Relaxed surfaces of Hg3TeSe2 (Cc)

Miller indices refer to the conventional cell with roughly a = 7.8 Å, b = 13.6 Å, c = 7.8 Å, beta = 109.3°. A slab's termination, or an adsorbate's site, needn't be the most stable one. Unless it was free, the lattice is the bulk crystal's, which may come from another functional.

A (010) slab with HgTe beyond the crystal's formula (10 Hg, 6 Se and 4 Te atoms), relaxed in r2SCAN+rVV10:
20
Lattice="7.6746 0 0 2.5538 7.2399 0 0 0 23.4073" pbc="T T F"
Te 7.757 2.694 6.926
Se 5.175 6.276 7.119
Hg 0.348 0.097 7.81
Hg 5.385 3.772 7.846
Hg 6.3 7.189 9.311
Hg 8.838 3.351 9.4
Se 3.773 2.616 9.521
Te 8.899 6.182 9.632
Hg 5.214 3.597 11.583
Se 7.71 2.651 11.743
Se 5.15 6.271 11.664
Hg 2.654 7.217 11.825
Te 3.785 2.562 13.775
Se 8.887 6.236 13.886
Hg 6.278 6.971 14.007
Hg 8.861 3.569 14.096
Hg 0.271 0.152 15.562
Hg 5.462 3.717 15.597
Se 7.736 2.656 16.288
Te 5.197 6.314 16.481

A (010) slab with Hg2Se2 beyond the crystal's formula (14 Hg, 10 Se and 4 Te atoms), relaxed in r2SCAN+rVV10:
28
Lattice="7.6746 0 0 2.5538 7.2399 0 0 0 27.7764" pbc="T T F"
Se 8.953 6.269 6.989
Se 3.862 2.641 7.069
Hg 1.64 3.813 7.819
Hg 4.188 0.152 7.85
Hg 2.594 7.11 9.08
Hg 5.057 3.589 9.19
Se 5.085 6.244 9.513
Te 7.647 2.61 9.63
Se 3.877 2.656 11.569
Te 9.038 6.26 11.624
Hg 6.425 7.237 11.714
Hg 1.393 3.482 12
Hg 5.11 3.525 13.758
Se 5.08 6.221 13.765
Se 7.64 2.601 14.011
Hg 2.55 7.145 14.019
Hg 6.508 7.102 15.777
Hg 1.311 3.617 16.063
Te 3.924 2.64 16.152
Se 8.991 6.276 16.207
Te 5.087 6.23 18.146
Se 7.646 2.625 18.264
Hg 10.171 7.209 18.586
Hg 5.155 3.49 18.696
Hg 1.628 3.772 19.926
Hg 4.2 0.193 19.958
Se 8.976 6.261 20.708
Se 3.839 2.649 20.787

A (010) slab with Hg4Te2 beyond the crystal's formula (22 Hg, 12 Se and 8 Te atoms), relaxed in r2SCAN+rVV10:
42
Lattice="7.6746 0 0 -2.567 14.4797 0 0 0 27.7764" pbc="T T F"
Hg 5.898 9.466 8.14
Te -0.027 2.773 9.127
Te 2.485 10.032 9.113
Se 5.094 6.329 9.322
Se -0.106 13.528 9.318
Hg 2.816 7.425 9.93
Hg 0.21 0.17 9.989
Hg 0.02 10.989 9.995
Hg 5.263 3.809 10.062
Hg 6.187 7.27 11.534
Hg 3.673 10.695 11.534
Hg 1.006 14.443 11.501
Hg 1.039 3.409 11.624
Se 3.645 2.65 11.725
Te 1.127 6.252 11.742
Te 3.639 13.508 11.824
Se -1.453 9.915 11.869
Hg 5.081 3.643 13.782
Se 5.053 6.32 13.867
Hg 2.586 7.319 13.894
Se 2.493 9.978 13.905
Hg 0.012 10.944 13.922
Se -0.095 13.602 13.898
Hg 7.631 0.023 14.04
Se -0.093 2.702 13.952
Se 1.102 6.315 15.942
Te 3.662 2.652 16.004
Te -1.452 9.875 16.064
Se 3.644 13.488 16.097
Hg 6.189 7.038 16.222
Hg 1.073 14.31 16.237
Hg 1.056 3.682 16.287
Hg 3.568 10.784 16.292
Hg 0.151 0.186 17.749
Hg 5.353 3.801 17.823
Hg 2.577 7.372 17.827
Hg 0.23 11.037 17.889
Se -0.049 2.709 18.473
Se 2.487 9.911 18.513
Te 5.048 6.4 18.678
Te -0.033 13.651 18.708
Hg 0.775 5.847 19.665

A (010) slab with Hg3Te3 beyond the crystal's formula (30 Hg, 18 Se and 12 Te atoms), relaxed in r2SCAN+rVV10:
60
Lattice="7.6746 0 0 -2.567 14.4797 0 0 0 30.0617" pbc="T T F"
Te 0.057 2.673 7.077
Te 2.266 9.441 7.127
Se 0.202 14.072 7.114
Hg 0.955 11.693 7.304
Hg 0.369 0.032 8.027
Hg 5.472 2.799 8.386
Te 1.541 6.347 9.191
Se -1.254 9.966 9.255
Hg 3.811 10.078 9.269
Hg 0.963 3.724 9.648
Te 3.782 13.182 9.646
Hg 1.295 14.468 9.555
Hg -0.83 7.494 9.919
Se 3.62 2.644 9.998
Hg -0.072 10.687 11.505
Se 5.124 6.295 11.56
Se 2.492 9.838 11.649
Se -0.083 13.413 11.594
Hg 2.44 7.136 11.719
Se 0.014 2.544 11.816
Hg 5.074 14.292 11.911
Hg 5.272 3.684 12.032
Hg 1.258 14.396 13.594
Hg -1.257 7.107 13.74
Hg 3.726 10.864 13.722
Hg 1.344 3.621 13.879
Se 1.287 6.267 13.938
Te -1.308 9.897 13.888
Se 3.746 13.502 14.042
Te 3.934 2.631 14.217
Se 2.573 9.826 15.993
Te -0.071 13.413 15.958
Te 5.128 6.184 16.098
Se 0.096 2.61 16.151
Hg 2.507 7.168 16.244
Hg 0.078 10.588 16.274
Hg 5.027 14.423 16.296
Hg 5.309 3.429 16.705
Hg 3.634 0.32 17.996
Hg 3.771 10.791 18.161
Hg 1.456 3.328 18.296
Se 1.158 6.114 18.259
Se -1.378 9.849 18.325
Se 3.553 13.469 18.274
Hg 6.29 7.154 18.432
Se 4.024 2.723 18.839
Se -0.453 13.545 20.076
Hg 7.074 0.099 20.433
Te 2.465 9.613 20.378
Hg -0.028 10.899 20.358
Hg 2.423 6.451 20.555
Se 5.087 6.681 20.776
Te 0.503 2.574 20.882
Hg 6.421 4.563 20.902
Hg 1.386 13.684 21.697
Hg 4.131 10.969 22.017
Hg -0.327 8.234 22.683
Te 1.028 5.99 22.884
Se -1.11 10.597 22.861
Te 3.652 13.583 23.007

A (010) slab with Hg6Se6 beyond the crystal's formula (30 Hg, 22 Se and 8 Te atoms), relaxed in r2SCAN+rVV10:
60
Lattice="7.6746 0 0 -2.567 14.4797 0 0 0 32.0355" pbc="T T F"
Se -1.008 9.789 7.101
Hg 4.514 9.679 8.261
Hg -0.446 11.82 8.381
Se 5.17 6.28 9.126
Se 0.098 2.855 9.237
Se 0.001 14.114 9.183
Se 2.424 9.611 9.581
Hg 5.483 3.825 10.021
Hg 0.082 0.437 10.079
Hg 2.998 6.955 10.269
Hg -1.059 7.415 11.019
Te -1.007 10.149 11.35
Hg 1.261 3.605 11.513
Hg 1.276 13.958 11.476
Se 3.85 13.31 11.552
Te 3.816 2.481 11.69
Hg 3.93 10.351 11.678
Se 1.19 6.26 11.9
Te 5.227 6.442 13.618
Hg 7.516 0.062 13.673
Se -0.086 2.704 13.741
Hg 5.025 3.697 13.933
Se 2.519 10.049 13.892
Hg -0.213 10.664 13.944
Te -0.065 13.51 13.875
Hg 2.67 7.437 14.121
Hg 1.31 3.312 15.881
Se 1.287 6.12 15.932
Se 3.891 13.549 15.939
Se 3.865 2.579 16.038
Hg -1.211 7.08 16.043
Hg 3.958 10.867 16.022
Se -1.271 9.815 16.161
Hg 1.367 14.308 16.177
Hg 5.175 3.724 18.01
Hg 7.643 0.113 18.079
Hg 2.328 6.974 18.143
Se 5.066 6.364 18.19
Te 2.517 9.839 18.208
Hg -0.089 10.957 18.286
Se -0.057 13.59 18.293
Te 0.129 2.857 18.388
Se 3.747 2.603 20.191
Te 3.834 13.324 20.287
Hg -1.17 6.768 20.373
Se -1.251 9.699 20.425
Hg 3.855 10.321 20.614
Hg 1.28 14.414 20.555
Te 1.562 6.523 20.747
Hg 1.48 3.783 21.008
Hg 5.553 3.358 21.808
Hg 0.063 11.274 21.941
Hg 0.365 0.186 21.986
Se 4.998 5.998 22.476
Se 0.078 13.684 22.808
Se 0.06 2.631 22.908
Se 2.558 10.509 22.883
Hg 2.118 8.219 23.7
Hg -0.592 6.069 23.805
Se 1.552 6.191 24.982

A (010) slab with Hg15Te3 beyond the crystal's formula (36 Hg, 14 Se and 10 Te atoms), relaxed in r2SCAN+rVV10:
60
Lattice="7.6746 0 0 -2.567 14.4797 0 0 0 32.0418" pbc="T T F"
Te 5.352 8.864 8.308
Hg 1.433 0.154 8.524
Hg 5.229 4.399 8.512
Hg 0.004 11.615 8.713
Hg 3.403 7.116 8.792
Hg -0.45 7.145 9.034
Hg 2.212 14.02 9.286
Se 1.477 5.624 9.491
Hg 4.682 12.153 9.918
Hg 3.205 2.219 9.967
Te -0.279 2.49 11.095
Te 2.298 9.737 11.155
Se 4.887 6.066 11.583
Se -0.131 13.555 11.751
Hg 4.937 3.437 12.02
Hg 2.404 7.043 11.965
Hg 5.028 14.356 11.995
Hg -0.008 10.969 12.057
Hg 0.897 3.267 13.472
Hg 3.471 10.459 13.57
Hg 5.996 7.034 13.745
Se -1.624 9.723 13.72
Se 3.461 2.534 13.969
Te 0.933 6.031 14.033
Te 3.474 13.269 13.963
Hg 0.856 14.356 14.084
Hg -0.253 10.612 15.847
Se -0.204 2.56 15.929
Se 2.249 9.654 15.861
Hg 5.011 3.536 15.964
Se 4.884 6.179 16.108
Hg 4.977 14.399 16.06
Se -0.285 13.287 16.231
Hg 2.349 6.974 16.295
Hg 3.38 10.77 17.99
Te 3.503 2.389 18.069
Te -1.671 9.667 18.08
Se 3.436 13.416 18.092
Hg 0.881 3.374 18.296
Se 0.962 6.086 18.384
Hg 6.065 6.862 18.467
Hg 0.867 14.093 18.616
Hg 2.58 7.373 20.029
Hg -0.097 10.753 20.031
Hg 4.917 14.31 20.042
Hg 4.953 3.404 20.145
Se 2.413 9.955 20.325
Se -0.218 2.456 20.489
Te 4.892 6.121 20.879
Te -0.316 13.344 21
Hg -0.479 8.586 22.142
Hg 3.17 13.099 22.097
Se 4.032 2.013 22.617
Hg 4.726 10.425 22.822
Hg 2.104 3.542 23.049
Hg 5.961 3.508 23.3
Hg 2.525 7.994 23.337
Hg 0.094 0.789 23.556
Hg 1.402 11.021 23.551
Te 0.231 5.267 23.759

A (010) slab with Hg9Te beyond the crystal's formula (18 Hg, 6 Se and 4 Te atoms), relaxed in r2SCAN+rVV10:
28
Lattice="7.6746 0 0 2.5538 7.2399 0 0 0 32.0418" pbc="T T F"
Hg 1.229 0.491 8.516
Hg 5.47 0.458 9.005
Hg 1.912 5.14 9.86
Hg 3.263 2.342 9.974
Te 7.515 2.525 11.224
Se 5.154 6.182 11.459
Hg 5.035 3.6 11.989
Hg 2.76 7.112 12.001
Hg 8.662 3.211 13.654
Hg 6.231 7.11 13.674
Se 3.612 2.522 13.903
Te 8.809 6.043 13.937
Hg 5.124 3.499 15.924
Se 7.604 2.538 16.047
Se 5.043 6.158 15.995
Hg 2.564 7.119 16.118
Te 3.695 2.423 18.105
Se 8.726 6.142 18.139
Hg 8.791 3.49 18.368
Hg 6.102 6.831 18.388
Hg 5.321 3.492 20.041
Hg 10.149 7.22 20.053
Se 7.715 2.562 20.583
Te 4.955 6.145 20.818
Hg 8.377 5.962 22.068
Hg 4.472 1.52 22.182
Hg 2.909 4.078 23.037
Hg 6.343 4.111 23.526

A (13-3) slab (30 Hg, 20 Se and 10 Te atoms), relaxed in r2SCAN+rVV10 with the first 12 atoms held:
60
Lattice="13.2967 0 0 -4.4255 12.5443 0 0 0 23.3591" pbc="T T F"
Hg 4.999 0.78 11.598
Se -1.603 5.437 11.628
Te 7.273 5.413 11.641
Hg 0.605 6.932 11.563
Hg 5.021 7.079 11.616
Se -1.585 11.731 11.643
Se 7.225 11.657 11.621
Hg 0.56 0.575 11.658
Hg 9.57 0.806 11.667
Se 2.864 5.492 11.696
Te 2.864 11.713 11.661
Hg 9.565 7.041 11.796
Te 2.855 5.425 6.912
Te 2.833 11.718 6.863
Se 7.266 5.344 7.041
Se -1.625 5.403 7.051
Se -1.53 11.659 7.066
Se 7.214 11.667 7.057
Hg 0.618 0.187 7.702
Hg 9.516 0.447 7.835
Hg 5.001 0.469 7.82
Hg 9.448 6.54 7.786
Hg 0.536 6.669 7.773
Hg 5.163 6.674 7.818
Hg 7.271 3.861 9.224
Hg 2.803 10.241 9.216
Hg 11.702 4.008 9.28
Hg 7.181 10.241 9.264
Hg -1.47 10.307 9.326
Hg 2.866 4.138 9.379
Te 0.654 2.344 9.457
Se 5.013 2.441 9.499
Se 9.521 2.423 9.51
Se 0.639 8.64 9.481
Se 5.01 8.677 9.468
Te 9.512 8.688 9.501
Se 5.06 2.396 13.764
Se 9.48 2.442 13.784
Se 5.04 8.699 13.769
Se 9.512 8.751 13.84
Te 0.631 2.345 13.863
Hg 11.664 4.031 13.95
Te 0.64 8.573 13.866
Hg 7.248 10.256 13.939
Hg 2.918 3.993 13.997
Hg -1.558 10.316 13.953
Hg 7.237 3.948 14.084
Hg 2.871 10.258 14.161
Hg 5.038 0.398 15.428
Hg 5.037 6.729 15.446
Hg 9.484 0.462 15.453
Hg 9.523 6.742 15.481
Hg 0.675 0.235 15.648
Hg 0.615 6.403 15.616
Se -1.673 5.365 16.226
Se 2.92 5.389 16.231
Se -1.49 11.643 16.239
Se 2.839 11.83 16.246
Te 7.275 5.428 16.433
Te 7.201 11.551 16.41

A (010) slab (18 Hg, 12 Se and 6 Te atoms), relaxed in r2SCAN+rVV10:
36
Lattice="7.6746 0 0 2.5538 7.2399 0 0 0 32.0418" pbc="T T F"
Te 5.202 6.284 6.857
Se 7.691 2.656 6.996
Hg 0.315 0.188 7.793
Hg 5.45 3.71 7.852
Hg 1.362 3.589 9.034
Hg 6.442 7.187 9.165
Se 3.807 2.615 9.533
Se 8.944 6.231 9.46
Te 7.738 2.666 11.493
Se 5.155 6.274 11.454
Hg 2.635 7.111 11.662
Hg 5.119 3.622 11.75
Hg 6.348 7.208 13.626
Se 3.835 2.634 13.828
Hg 1.269 3.407 13.905
Te 8.959 6.229 13.91
Hg 5.22 3.625 15.898
Se 5.146 6.287 15.9
Hg 0.106 0.005 16.144
Se 7.706 2.667 16.142
Te 3.845 2.609 18.132
Hg 6.383 7.027 18.136
Se 8.949 6.254 18.214
Hg 8.908 3.588 18.416
Hg 0.005 0.002 20.292
Hg 5.195 3.491 20.379
Te 5.178 6.286 20.549
Se 7.715 2.654 20.587
Se 8.921 6.235 22.509
Se 3.83 2.611 22.582
Hg 1.327 3.567 22.876
Hg 6.476 7.209 23.008
Hg 0.336 0.09 24.189
Hg 5.429 3.807 24.248
Se 5.13 6.276 25.046
Te 7.762 2.664 25.185

A (101) slab (30 Hg, 20 Se and 10 Te atoms), relaxed in r2SCAN+rVV10 with the first 12 atoms held:
60
Lattice="12.5313 0 0 0 13.3087 0 0 0 23.2999" pbc="T T F"
Se 7.8 1.094 11.634
Hg 6.193 3.223 11.649
Hg 12.459 3.431 11.649
Se 1.534 5.561 11.634
Hg 12.508 7.745 11.564
Se 1.557 9.906 11.647
Se 7.823 10.057 11.647
Hg 6.242 12.218 11.564
Te 1.535 1.129 11.664
Te 7.801 5.525 11.664
Hg 6.29 7.901 11.736
Hg 0.025 12.062 11.736
Te 7.807 1.157 6.915
Te 1.542 5.498 6.915
Se 1.599 1.115 7.024
Se 7.865 5.539 7.024
Se 7.852 9.937 7.062
Se 1.587 10.026 7.062
Hg 0.266 3.2 7.837
Hg 6.532 3.454 7.837
Hg 6.669 7.727 7.767
Hg 0.35 7.845 7.771
Hg 6.616 12.118 7.771
Hg 0.403 12.236 7.767
Hg 3.037 1.081 9.233
Hg 9.303 5.573 9.233
Hg 9.208 1.218 9.31
Hg 2.942 5.436 9.31
Hg 9.228 9.894 9.305
Hg 2.962 10.069 9.305
Se 10.864 7.759 9.439
Se 4.598 12.204 9.439
Se 4.561 3.287 9.512
Se 10.826 3.367 9.512
Te 4.56 7.76 9.516
Te 10.825 12.203 9.516
Se 4.558 3.347 13.781
Se 10.823 3.307 13.781
Se 4.569 7.759 13.812
Te 10.867 7.754 13.841
Te 4.601 12.209 13.841
Se 10.835 12.204 13.812
Hg 9.26 1.093 13.916
Hg 2.994 5.561 13.916
Hg 2.969 9.909 13.982
Hg 9.235 10.054 13.982
Hg 2.983 1.203 14.141
Hg 9.249 5.451 14.141
Hg 0.263 3.297 15.463
Hg 6.529 3.358 15.463
Hg 6.584 7.761 15.462
Hg 0.318 12.202 15.462
Hg 0.458 7.821 15.599
Hg 6.723 12.142 15.599
Se 7.867 9.895 16.231
Se 1.601 10.068 16.231
Se 1.459 1.102 16.268
Se 7.725 5.552 16.268
Te 7.957 1.175 16.38
Te 1.691 5.48 16.38

A (021) slab (36 Hg, 24 Se and 12 Te atoms), relaxed in r2SCAN+rVV10 with the first 30 atoms held:
72
Lattice="9.9168 0 0 1.9866 15.22 0 0 0 28.9578" pbc="T T F"
Hg 0.781 3.747 11.393
Hg 1.774 11.357 11.393
Te 9.616 1.243 12.029
Te 10.609 8.853 12.029
Hg 6.747 5.46 12.301
Hg 7.741 13.07 12.301
Se 5.617 3.08 12.805
Se 6.61 10.69 12.805
Hg 2.715 7.304 13.228
Hg 3.709 14.914 13.228
Se 1.707 4.867 13.649
Se 2.701 12.477 13.649
Hg 7.489 1.523 13.842
Hg 8.482 9.133 13.842
Se 7.679 6.67 14.488
Se 8.672 14.28 14.488
Hg 3.634 3.285 14.597
Hg 4.627 10.895 14.597
Se 2.744 0.873 15.365
Hg 9.684 5.167 15.449
Se 3.737 8.483 15.365
Hg 10.677 12.777 15.449
Te 8.653 2.656 16.141
Te 9.647 10.266 16.141
Hg 5.743 6.969 16.292
Hg 6.736 14.579 16.292
Te 4.661 4.465 16.929
Te 5.654 12.075 16.929
Hg 0.799 1.072 17.2
Hg 1.792 8.683 17.2
Te 7.064 13.899 6.979
Se 1.394 7.62 7.61
Se 2.359 15.057 7.717
Hg 4.662 13.859 8.173
Hg 7.783 11.709 8.293
Se 7.353 9.198 8.446
Hg 2.643 9.59 8.424
Se 6.61 1.504 8.616
Hg 1.587 1.802 8.565
Hg 2.831 6.175 9.201
Hg 7.702 3.557 9.413
Hg 9.421 8.231 9.62
Se 3.832 11.4 9.582
Se 2.928 3.543 9.711
Hg 10.446 15.061 9.812
Se 9.582 12.653 10.354
Se 8.822 5.499 10.484
Hg 5.763 9.598 10.556
Hg 4.974 1.525 10.725
Te 4.657 7.044 11.137
Te 5.529 14.447 11.12
Se 0.918 6.195 17.659
Se 11.523 13.932 17.682
Hg 6.638 2.872 18.127
Hg 7.717 10.672 18.173
Se 7.062 7.94 18.513
Se 5.681 0.384 18.663
Hg 3.501 12.375 18.704
Hg 2.959 4.955 19.116
Hg 8.753 5.753 19.057
Se 1.859 2.401 19.267
Se 2.971 9.785 19.384
Hg 9.628 14.039 19.63
Hg 3.362 0.293 19.853
Hg 5.26 7.248 20.102
Hg 10.702 10.635 20.093
Se 7.624 3.936 20.431
Hg 9.498 2.158 20.522
Se 8.515 11.679 20.496
Te 3.899 13.676 21.294
Te 3.418 6.075 21.532
Te 11.343 14.907 21.794

A (10-1) slab (24 Hg, 16 Se and 8 Te atoms), relaxed in r2SCAN+rVV10 with the first 18 atoms held:
48
Lattice="8.8678 0 0 0 13.3087 0 0 0 26.8883" pbc="T T F"
Se 2.278 1.094 11.869
Te 6.742 1.129 11.87
Te 2.308 5.525 11.87
Se 6.712 5.561 11.869
Se 6.725 9.906 11.892
Se 2.291 10.057 11.892
Hg 4.425 1.091 13.445
Hg 8.859 5.564 13.445
Hg 0.077 9.878 13.396
Hg 4.511 10.085 13.396
Hg 0.164 1.246 13.493
Hg 4.597 5.408 13.493
Se 4.509 3.252 15.025
Se 0.075 3.402 15.025
Se 0.062 7.748 15.002
Te 4.526 7.783 15.003
Te 0.092 12.18 15.003
Se 4.496 12.215 15.002
Se 0.091 3.482 8.415
Hg 4.558 1.08 8.454
Te 0.095 7.43 8.52
Hg 0.077 10.062 8.45
Te 4.499 11.774 8.539
Hg 4.474 5.688 8.594
Se 4.524 8.126 8.705
Se 0.06 12.522 8.702
Se 4.514 3.365 9.426
Hg 1.738 3.167 10.293
Hg 7.287 3.445 10.301
Hg 6.78 7.759 10.292
Hg 2.28 7.889 10.326
Hg 6.787 12.077 10.319
Hg 2.213 12.208 10.283
Hg 6.696 3.317 16.565
Hg 2.327 3.384 16.565
Hg 2.214 7.826 16.585
Hg 6.658 12.205 16.592
Hg 6.813 7.844 16.652
Hg 2.355 12.181 16.66
Se 6.394 1.102 18.14
Se 2.614 5.597 18.12
Se 2.061 9.961 18.234
Se 6.959 10.048 18.231
Te 6.429 5.539 18.341
Hg 8.847 1.101 18.364
Te 2.603 1.157 18.353
Hg 0.175 5.553 18.387
Hg 4.511 9.967 18.354

A (22-1) slab (24 Hg, 16 Se and 8 Te atoms), relaxed in r2SCAN+rVV10 with the first 18 atoms held:
48
Lattice="7.6815 0 0 -1.2824 14.6495 0 0 0 27.0281" pbc="T T F"
Te 0.991 4.048 11.066
Hg 0.888 1.266 11.436
Se 6.051 0.47 11.61
Hg 4.771 12.461 11.956
Se 2.267 11.568 12.174
Hg 2.241 8.942 12.616
Se -0.266 7.992 12.736
Hg -0.286 5.367 13.182
Se 4.903 4.396 13.327
Hg 4.955 1.742 13.701
Te 2.309 0.809 13.824
Hg 1.127 12.695 14.31
Te 6.114 11.878 14.351
Hg 6.011 9.095 14.722
Se 3.493 8.3 14.895
Hg 3.496 5.641 15.242
Se 0.991 4.748 15.459
Hg 0.966 2.122 15.902
Te 4.761 14.461 6.974
Te 2.054 10.895 7.442
Hg 0.695 0.025 8.124
Se -0.479 7.483 8.12
Hg 4.456 11.904 8.236
Se 4.759 3.845 8.642
Hg 1.868 8.417 8.731
Hg 5.26 1.392 9.25
Hg 7 5.132 9.16
Se 2.611 0.124 9.657
Hg 1.153 12.022 9.824
Se 6.195 11.25 10.027
Hg 6.256 8.536 10.388
Te 3.618 7.537 10.609
Hg 3.797 4.622 10.957
Se 6.076 1.215 16.042
Se 2.412 12.157 16.522
Hg 4.918 13.262 16.56
Te -0.268 8.266 17.029
Hg 2.223 9.492 17.026
Hg 4.173 2.498 17.517
Te 4.837 5.139 17.708
Hg 0.63 13.504 17.855
Hg -0.137 5.212 18.005
Se 1.991 1.422 18.28
Hg 5.91 10.076 18.36
Se 6.057 12.615 18.844
Se 3.493 9.431 19.362
Hg 2.738 7.059 19.469
Se 1.559 4.935 19.836

A (11-3) slab (30 Hg, 20 Se and 10 Te atoms), relaxed in r2SCAN+rVV10 with the first 20 atoms held:
60
Lattice="7.6815 0 0 -2.5443 19.1538 0 0 0 26.0634" pbc="T T F"
Hg 2.206 1.057 11.311
Se 6.051 8.282 11.366
Hg 4.955 10.73 11.35
Se 1.069 17.928 11.394
Se 7.383 0.784 12.189
Te 2.309 10.355 12.213
Hg 0.966 12.812 12.156
Hg 6.244 3.195 12.321
Te 3.549 2.811 13.043
Hg 2.272 5.304 13.001
Se -1.541 12.427 13.032
Hg 4.736 14.697 13.107
Hg 6.054 7.212 13.824
Se -0.221 4.929 13.907
Se 2.218 14.437 13.879
Hg 1.121 16.885 13.863
Se 3.55 6.939 14.702
Te -1.525 16.51 14.726
Hg 4.813 18.967 14.669
Hg 2.41 9.351 14.834
Te -0.199 17.147 6.664
Se 5.165 7.733 7.077
Hg -2.36 18.423 7.378
Hg 3.236 9.172 7.562
Te 0.613 9.596 7.731
Se 2.99 18.986 8.002
Se 2.337 1.944 8.761
Hg 5.034 2.246 8.818
Se 4.895 11.598 8.803
Hg -0.146 12.037 8.755
Hg 0.102 16.739 9.291
Hg 4.917 6.731 9.406
Hg 3.661 13.727 9.502
Hg 1.855 4.257 9.557
Te 6.44 4.345 9.723
Se 1.066 14.054 9.778
Hg 0.775 8.793 10.412
Te 5.104 15.851 10.53
Hg 3.606 18.192 10.521
Se 2.399 6.483 10.586
Se 2.253 18.717 15.46
Te -0.288 9.041 15.57
Hg -1.293 11.762 15.565
Hg 3.573 2.118 15.727
Se 3.647 11.342 16.133
Se 0.885 1.689 16.187
Hg -0.489 4.253 16.487
Hg 2.098 13.773 16.508
Hg 3.418 5.844 17.156
Hg -1.516 15.352 17.315
Se -0.209 13.039 17.497
Hg 2.152 17.132 17.507
Te 4.841 3.47 17.704
Hg 4.167 9.557 17.74
Hg -0.99 19.046 17.729
Hg -0.609 7.385 17.793
Se 1.045 5.489 18.263
Te 3.633 15.064 18.445
Se 4.759 7.559 19.01
Se -0.114 17.138 18.962

A (021) slab (36 Hg, 24 Se and 12 Te atoms), relaxed in r2SCAN+rVV10 with the first 30 atoms held:
72
Lattice="9.9168 0 0 1.9866 15.22 0 0 0 28.9578" pbc="T T F"
Te 5.647 5.631 11.758
Te 6.64 13.241 11.758
Hg 1.786 2.238 12.029
Hg 2.779 9.848 12.029
Se 1.648 7.468 12.533
Se 2.642 15.078 12.533
Hg 7.67 4.081 12.956
Hg 8.664 11.691 12.956
Se 6.662 1.645 13.378
Se 7.656 9.255 13.378
Hg 3.52 5.911 13.57
Hg 4.513 13.521 13.57
Se 2.717 3.448 14.217
Se 3.71 11.058 14.217
Hg 8.589 0.062 14.326
Hg 9.582 7.672 14.326
Se 8.692 5.261 15.094
Se 9.685 12.871 15.094
Hg 4.722 1.945 15.177
Hg 5.715 9.555 15.177
Te 4.685 7.044 15.87
Te 5.678 14.654 15.87
Hg 0.781 3.747 16.021
Hg 1.774 11.357 16.021
Te 9.616 1.243 16.657
Te 10.609 8.853 16.657
Hg 6.747 5.46 16.929
Hg 7.741 13.07 16.929
Se 5.617 3.08 17.433
Se 6.61 10.69 17.433
Se 6.254 3.938 7.216
Se 7.496 11.765 7.47
Se 3.538 13.652 8.231
Se 2.602 6.138 8.255
Hg 8.642 13.788 8.26
Hg 8.016 3.685 8.884
Se 8.541 7.681 9.003
Hg 2.694 0.433 9.075
Hg 4.852 4.848 9.144
Hg 3.787 8.094 9.11
Hg 8.956 10.216 9.056
Se 7.789 0.486 9.292
Hg 5.526 12.259 9.328
Hg 10.666 6.582 10.183
Se 3.833 2.251 10.259
Hg 11.65 13.992 10.276
Se 4.969 9.813 10.402
Te 9.7 3.959 10.935
Te 10.646 11.428 10.89
Hg 5.798 0.521 11.148
Hg 7.097 7.967 11.155
Hg 2.684 7.233 17.836
Hg 3.587 14.721 17.764
Se 1.766 4.742 18.366
Hg 8.463 8.981 18.426
Se 2.826 12.257 18.406
Hg 7.587 1.727 18.586
Se 8.763 14.346 19.066
Se 7.388 6.701 19.214
Hg 4.857 10.444 19.377
Hg 3.941 3.281 19.531
Hg 9.346 5.051 19.454
Hg 10.373 12.297 19.497
Se 3.01 0.644 19.855
Se 3.152 8.602 20.114
Hg 6.535 13.716 20.429
Hg 0.816 1.634 20.623
Hg 4.406 6.594 20.911
Te 9.111 10.284 20.956
Te 8.405 2.854 21.052
Te 6.596 11.22 21.633
Te 5.031 4.233 21.85

A (111) slab (36 Hg, 24 Se and 12 Te atoms), relaxed in r2SCAN+rVV10 with the first 28 atoms held:
72
Lattice="12.5313 0 0 -6.2642 14.0278 0 0 0 26.8969" pbc="T T F"
Se 7.864 3.155 11.337
Se 4.732 10.168 11.337
Te 1.597 3.112 11.354
Te -1.535 10.126 11.354
Hg 9.421 5.249 11.96
Hg 6.289 12.263 11.96
Hg 3.107 5.343 12.173
Hg -0.025 12.356 12.173
Se 10.973 0.259 12.723
Se 7.841 7.273 12.723
Se 4.707 0.402 12.77
Se 1.575 7.416 12.77
Hg 6.287 2.479 13.374
Hg 3.155 9.493 13.374
Hg -0.026 2.277 13.488
Hg -3.158 9.291 13.488
Se 4.73 4.529 14.131
Se 1.598 11.543 14.131
Te -1.537 4.553 14.171
Te -4.669 11.567 14.171
Hg 6.336 6.545 14.819
Hg 3.204 13.559 14.819
Hg 0.071 6.742 14.885
Hg -3.061 13.756 14.885
Se 1.596 1.753 15.543
Se -1.536 8.767 15.543
Te 7.861 1.71 15.56
Te 4.729 8.724 15.56
Se 1.982 4.072 7.004
Te 5.3 11.066 7.009
Hg 1.831 6.369 7.825
Hg 5.06 13.506 7.953
Se 10.666 1.854 8.442
Se 1.317 8.741 8.412
Se 4.57 1.765 8.455
Se 7.728 8.804 8.478
Hg 0.373 3.146 8.733
Hg 3.576 10.007 8.798
Hg 6.32 0.149 9.052
Hg -3.052 7.2 9.111
Hg 5.759 3.677 9.81
Te 4.517 6.094 9.804
Hg -3.731 10.809 9.765
Se -4.863 13.104 9.81
Se -1.318 5.665 9.971
Te 1.905 12.616 10.057
Hg 0.122 7.898 10.631
Hg 3.135 0.87 10.655
Hg 9.492 1.079 10.699
Hg 6.252 8.051 10.715
Hg 3.204 3.84 16.207
Hg 0.13 10.809 16.201
Hg 9.51 3.808 16.419
Hg 6.329 10.914 16.456
Se 8.121 6.166 16.83
Se -1.231 13.199 16.799
Se 1.516 5.822 16.942
Se 4.649 12.9 16.986
Hg -0.466 1.208 17.104
Hg 2.574 8.193 17.22
Hg -2.961 11.779 17.818
Hg 6.339 4.86 17.926
Hg -2.713 8.356 17.965
Hg 6.548 1.358 18.185
Se 10.886 2.999 18.534
Se 7.851 10.185 18.528
Te 4.46 3.182 18.665
Hg -0.631 5.339 18.695
Te 1.233 10.065 18.682
Hg 2.364 12.513 18.752
Se 8.354 0.715 19.822
Te -1.312 7.504 20.087
